Crystal record: Pb2ZnO2BrCl (Cm)

This crystal was built from Pb2CdO2I2 (C2/m; itself a constructed crystal) by replacing Cd by Zn, then replacing I by Br, then replacing 50% of the Br by Cl in an ordered pattern.

We optimised the atoms and lattice with plane-wave r2SCAN+rVV10 in our DFT code, keeping the symmetry. We then ran the hybrid HSE06 (our DFT code) on the result. For comparison we relaxed it with rVV10 (VASP).

Computing times, on virtual CPUs of a shared AMD EPYC server
Method | k-points | One run
r2SCAN+rVV10 (our DFT code) | 7×7×4 | 87 s on 1 CPU
rVV10 (VASP) | 7×7×4 | not given
r2SCAN (our DFT code) | 7×7×4 | 54 s on 1 CPU
HSE06 (our DFT code) | 4×4×2 | 54 s on 1 CPU
DD-r2SCANH (VASP) | 4×4×2 | not given
One run is the wall time to compute the 7-atom cell from scratch, at fixed geometry with those k-points, plus any analysis of its bands, orbitals and charges, which differs between methods. One run of DD-r2SCANH (VASP) leaves out the run for its permittivity.

Spin-orbit coupling is left out of the properties listed below, though the crystal holds Pb. The formation energy's elemental references include the Br2 molecule.

data_Pb2ZnO2BrCl
_symmetry_space_group_name_H-M 'Cm'
_symmetry_Int_Tables_number 8
_cell_length_a 11.534
_cell_length_b 3.827
_cell_length_c 7.674
_cell_angle_alpha 90
_cell_angle_beta 121.88
_cell_angle_gamma 90
loop_
_atom_site_label
_atom_site_fract_x
_atom_site_fract_y
_atom_site_fract_z
O1 0.1804 0 0.0583
O2 0.8186 0 0.9367
Zn1 0.9971 0 0.9874
Cl1 0.4379 0 0.7125
Br1 0.5663 0 0.3073
Pb1 0.1884 0 0.7608
Pb2 0.8114 0 0.237

At 0 K, r2SCAN+rVV10 finds no imaginary vibration at the zone centre.

Property | r2SCAN+rVV10 | HSE06 | rVV10
Band gap (eV) | 2.75 | 3.32 | 2.28
Formation energy (eV/atom) | −1.454 | n/a | −1.404
Volume per atom (Å³) | 20.54 | n/a | 21.56
Bulk modulus (GPa) | n/a | n/a | 43
Harmonic-mean electron mass (m_e) | 0.437 | n/a | 0.462
Harmonic-mean hole mass (m_e) | 0.93 | n/a | 1.07

In r2SCAN+rVV10 the gap is indirect; the conduction edge is mainly Pb p.